Relaxed structures: Cmcm Sr2Ta2O7(010) on P63mc InN(11-20)

3 cells of Sr2Ta2O7(010) on 2 of InN(11-20), with [001] along [0001]; the film is strained by +3.4% and +0.6% in the plane and −1.3% along its normal. The learned potential PET-MAD placed the film on the substrate, for up to three pairs of terminations. DFT then relaxed up to 6 Å on each side of the interface, with the rest of the substrate held and the rest of the film rigid, and the same atoms of each slab alone.

The interface (52 In, 52 N, 84 O, 24 Sr and 24 Ta atoms), relaxed in r2SCAN+rVV10:
236
Lattice="5.723 0 0 0 12.2644 0 0 0 61.44" pbc="T T F"
N 0.712 1.997 6.777
N 3.573 4.13 6.78
N 0.712 8.13 6.777
N 3.573 10.263 6.78
In 2.737 2.245 7.026
In 5.599 3.882 7.029
In 2.737 8.377 7.026
In 5.599 10.014 7.029
In 0.01 0.993 8.529
In 2.872 5.137 8.531
In 0.01 7.125 8.529
In 2.872 11.269 8.531
N 3.57 1.031 8.574
N 0.709 5.1 8.575
N 3.57 7.163 8.574
N 0.709 11.232 8.575
N 0.695 2.032 10.331
N 3.556 4.099 10.331
N 0.695 8.164 10.331
N 3.556 10.231 10.331
In 2.865 2.053 10.368
In 0.003 4.077 10.369
In 2.865 8.185 10.368
In 0.003 10.209 10.369
In 0.011 1.022 12.11
N 3.566 1.022 12.11
N 0.705 5.11 12.11
In 2.872 5.11 12.11
In 0.011 7.154 12.11
N 3.566 7.154 12.11
N 0.705 11.242 12.11
In 2.872 11.242 12.11
N 0.705 2.044 13.88
In 2.872 2.044 13.88
In 0.011 4.088 13.88
N 3.566 4.088 13.88
N 0.705 8.176 13.88
In 2.872 8.176 13.88
In 0.011 10.22 13.88
N 3.566 10.22 13.88
In 0.011 1.022 15.651
N 3.566 1.022 15.651
N 0.705 5.11 15.651
In 2.872 5.11 15.651
In 0.011 7.154 15.651
N 3.566 7.154 15.651
N 0.705 11.242 15.651
In 2.872 11.242 15.651
N 0.705 2.044 17.421
In 2.872 2.044 17.421
In 0.011 4.088 17.421
N 3.566 4.088 17.421
N 0.705 8.176 17.421
In 2.872 8.176 17.421
In 0.011 10.22 17.421
N 3.566 10.22 17.421
In 0.011 1.022 19.191
N 3.566 1.022 19.191
N 0.705 5.11 19.191
In 2.872 5.11 19.191
In 0.011 7.154 19.191
N 3.566 7.154 19.191
N 0.705 11.242 19.191
In 2.872 11.242 19.191
N 0.705 2.044 20.961
In 2.872 2.044 20.961
In 0.011 4.088 20.961
N 3.566 4.088 20.961
N 0.705 8.176 20.961
In 2.872 8.176 20.961
In 0.011 10.22 20.961
N 3.566 10.22 20.961
In 0.011 1.022 22.731
N 3.566 1.022 22.731
N 0.705 5.11 22.731
In 2.872 5.11 22.731
In 0.011 7.154 22.731
N 3.566 7.154 22.731
N 0.705 11.242 22.731
In 2.872 11.242 22.731
In 2.864 2.048 24.465
N 0.7 2.077 24.484
In 0.01 4.126 24.526
N 3.565 4.086 24.488
N 0.707 8.133 24.534
In 2.876 8.203 24.481
In 0.008 10.184 24.488
N 3.567 10.24 24.485
In 0.014 0.983 26.226
In 2.852 5.168 26.212
N 3.62 7.147 26.217
N 0.701 11.245 26.232
N 3.575 1.033 26.261
In 2.854 11.235 26.299
N 0.679 5.093 26.402
In 0.054 7.191 26.42
In 2.768 2.294 27.768
In 2.881 8.237 27.873
In 5.598 10.207 27.925
N 0.73 1.898 28.011
In 5.52 3.81 27.952
N 3.481 4.247 28.007
N 3.531 10.199 27.984
N 0.782 8.297 28.121
O 3.286 7.308 29.984
O 5.72 11.091 30.031
Sr 2.074 5.092 30.087
O 3.037 2.685 30.301
O 0.08 3.475 30.275
Sr 1.238 0.963 30.387
O 0.363 6.832 30.601
O 2.84 11.337 30.582
Sr 1.518 9.095 30.661
Ta 4.496 7.065 31.413
Ta 4.429 11.175 31.41
Ta 4.437 3.014 31.452
O 4.749 1.007 31.672
O 4.083 5.106 31.692
O 4.55 9.171 31.671
O 2.93 7.267 32.958
O 0.271 11.198 32.964
O 3.116 2.979 33.104
O 0.141 3.119 33.07
O 5.706 7.119 33.197
O 3.225 11.217 33.196
Sr 4.508 0.966 34.294
Ta 1.607 3.014 34.28
Sr 4.435 5.067 34.304
Ta 1.576 7.103 34.271
Sr 4.462 9.149 34.295
Ta 1.633 11.185 34.277
O 1.654 5.11 34.447
O 1.576 1.019 34.45
O 1.588 9.197 34.469
O 0.176 3.061 35.755
O 3.036 3.069 35.758
O 0.176 7.149 35.755
O 3.036 7.157 35.758
O 0.176 11.237 35.755
O 3.036 11.246 35.758
O 4.467 1.022 37.038
O 4.467 5.11 37.038
O 4.467 9.198 37.038
Sr 1.608 1.021 37.219
Ta 4.469 3.063 37.227
Sr 1.608 5.109 37.219
Ta 4.469 7.151 37.227
Sr 1.608 9.197 37.219
Ta 4.469 11.239 37.227
O 3.001 3.043 38.439
O 0.217 3.084 38.437
O 3.001 7.131 38.439
O 0.217 7.172 38.437
O 3.001 11.219 38.439
O 0.217 11.261 38.437
O 1.608 1.022 39.806
O 1.608 5.11 39.806
O 1.608 9.198 39.806
Ta 1.607 3.069 40.066
Ta 1.607 7.157 40.066
Ta 1.607 11.245 40.066
O 0.24 3.05 41.322
O 2.975 3.082 41.321
O 0.24 7.138 41.322
O 2.975 7.17 41.321
O 0.24 11.226 41.322
O 2.975 11.258 41.321
Sr 4.471 1.022 41.426
Sr 4.471 5.11 41.426
Sr 4.471 9.198 41.426
Sr 1.608 3.065 43.494
Sr 1.608 7.153 43.494
Sr 1.608 11.241 43.494
O 0.114 1.037 43.604
O 3.104 1.004 43.6
O 0.114 5.125 43.604
O 3.104 5.092 43.6
O 0.114 9.213 43.604
O 3.104 9.18 43.6
Ta 4.469 1.018 44.859
Ta 4.469 5.106 44.859
Ta 4.469 9.194 44.859
O 4.469 3.065 45.117
O 4.469 7.153 45.117
O 4.469 11.241 45.117
O 0.139 1.001 46.487
O 3.079 1.038 46.488
O 0.139 5.089 46.487
O 3.079 5.126 46.488
O 0.139 9.178 46.487
O 3.079 9.214 46.488
Ta 1.608 1.021 47.698
Sr 4.469 3.064 47.705
Ta 1.608 5.109 47.698
Sr 4.469 7.152 47.705
Ta 1.608 9.197 47.698
Sr 4.469 11.24 47.705
O 1.608 3.065 47.888
O 1.608 7.154 47.888
O 1.608 11.242 47.888
O 0.176 1.017 49.169
O 3.036 1.025 49.172
O 0.176 5.105 49.169
O 3.036 5.113 49.172
O 0.176 9.193 49.169
O 3.036 9.202 49.172
O 4.467 3.066 50.452
O 4.467 7.154 50.452
O 4.467 11.242 50.452
Ta 4.472 1.011 50.637
Ta 4.472 5.099 50.637
Ta 4.472 9.187 50.637
Sr 1.615 3.061 50.658
Sr 1.615 7.149 50.658
Sr 1.615 11.237 50.658
O 0.206 1.021 51.856
O 3.011 1.018 51.855
O 0.206 5.109 51.856
O 3.011 5.106 51.855
O 0.206 9.197 51.856
O 3.011 9.194 51.855
O 1.611 3.063 53.248
O 1.611 7.151 53.248
O 1.611 11.239 53.248
Ta 1.612 1.017 53.565
Ta 1.612 5.105 53.565
Ta 1.612 9.194 53.565
Sr 4.474 3.063 54.209
Sr 4.474 7.152 54.209
Sr 4.474 11.24 54.209
O 0.153 1.016 54.662
O 3.068 1.016 54.664
O 0.153 5.104 54.662
O 3.068 5.104 54.664
O 0.153 9.192 54.662
O 3.068 9.193 54.664

The strained slab of Cmcm Sr2Ta2O7(010) alone (84 O, 24 Sr and 24 Ta atoms), relaxed in r2SCAN+rVV10:
132
Lattice="5.723 0 0 0 12.2644 0 0 0 38.4" pbc="T T F"
O 0.057 3.095 6.966
O 0.058 7.183 6.967
O 0.057 11.27 6.966
O 2.884 3.094 7.105
O 2.884 7.183 7.104
O 2.884 11.272 7.105
Sr 1.427 1.048 7.428
Sr 1.429 5.136 7.429
Sr 1.429 9.224 7.428
Ta 4.381 3.09 8.144
Ta 4.38 7.178 8.144
Ta 4.381 11.266 8.144
O 4.457 1.052 8.457
O 4.455 5.14 8.458
O 4.454 9.228 8.457
O 0.203 3.102 9.786
O 0.202 7.188 9.787
O 0.203 11.276 9.786
O 3.129 3.096 9.902
O 3.128 7.185 9.902
O 3.129 11.273 9.902
Sr 4.468 1.041 11.049
Sr 4.467 5.129 11.049
Sr 4.467 9.217 11.049
Ta 1.608 3.075 11.057
Ta 1.608 7.163 11.057
Ta 1.608 11.251 11.057
O 1.606 1.056 11.222
O 1.606 5.144 11.222
O 1.606 9.232 11.222
O 0.184 3.096 12.529
O 3.043 3.105 12.532
O 0.184 7.184 12.529
O 3.043 7.193 12.532
O 0.184 11.272 12.529
O 3.043 11.281 12.532
O 4.475 1.057 13.812
O 4.475 5.145 13.812
O 4.475 9.233 13.812
Sr 1.615 1.056 13.993
Ta 4.477 3.098 14.002
Sr 1.615 5.144 13.993
Ta 4.477 7.186 14.002
Sr 1.615 9.232 13.993
Ta 4.477 11.274 14.002
O 0.225 3.119 15.211
O 3.009 3.078 15.213
O 0.225 7.208 15.211
O 3.009 7.166 15.213
O 0.225 11.296 15.211
O 3.009 11.255 15.213
O 1.615 1.057 16.58
O 1.615 5.145 16.58
O 1.615 9.233 16.58
Ta 1.615 3.104 16.84
Ta 1.615 7.192 16.84
Ta 1.615 11.28 16.84
O 0.248 3.085 18.096
O 2.982 3.117 18.095
O 0.248 7.173 18.096
O 2.982 7.205 18.095
O 0.248 11.261 18.096
O 2.982 11.293 18.095
Sr 4.478 1.057 18.2
Sr 4.478 5.145 18.2
Sr 4.478 9.233 18.2
Sr 1.616 3.1 20.268
Sr 1.616 7.188 20.268
Sr 1.616 11.277 20.268
O 3.111 1.039 20.374
O 0.121 1.072 20.378
O 3.111 5.127 20.374
O 0.121 5.16 20.378
O 0.121 9.248 20.378
O 3.111 9.215 20.374
Ta 4.476 1.053 21.633
Ta 4.476 5.141 21.633
Ta 4.476 9.229 21.633
O 4.476 3.1 21.891
O 4.476 7.188 21.891
O 4.476 11.276 21.891
O 0.146 1.036 23.261
O 3.086 1.073 23.262
O 0.146 5.125 23.261
O 3.086 5.161 23.262
O 0.146 9.213 23.261
O 3.086 9.249 23.262
Ta 1.616 1.056 24.472
Sr 4.477 3.099 24.479
Ta 1.616 5.144 24.472
Sr 4.477 7.187 24.479
Ta 1.616 9.232 24.472
Sr 4.477 11.275 24.479
O 1.615 3.1 24.662
O 1.615 7.189 24.662
O 1.615 11.277 24.662
O 0.184 1.052 25.943
O 3.043 1.06 25.946
O 0.184 5.14 25.943
O 3.043 5.149 25.946
O 0.184 9.228 25.943
O 3.043 9.237 25.946
O 4.475 3.101 27.226
O 4.475 7.189 27.226
O 4.475 11.277 27.226
Ta 4.479 1.046 27.411
Sr 1.622 3.096 27.432
Ta 4.479 5.134 27.411
Sr 1.622 7.184 27.432
Ta 4.479 9.222 27.411
Sr 1.622 11.272 27.432
O 0.213 1.056 28.63
O 3.018 1.053 28.629
O 0.213 5.145 28.63
O 3.018 5.141 28.629
O 0.213 9.233 28.63
O 3.018 9.229 28.629
O 1.618 3.098 30.022
O 1.618 7.186 30.022
O 1.618 11.275 30.022
Ta 1.619 1.052 30.339
Ta 1.619 5.141 30.339
Ta 1.619 9.229 30.339
Sr 4.482 3.098 30.983
Sr 4.482 7.187 30.983
Sr 4.482 11.275 30.983
O 0.161 1.051 31.436
O 3.076 1.051 31.438
O 0.161 5.139 31.436
O 3.076 5.139 31.438
O 0.161 9.227 31.436
O 3.076 9.228 31.438
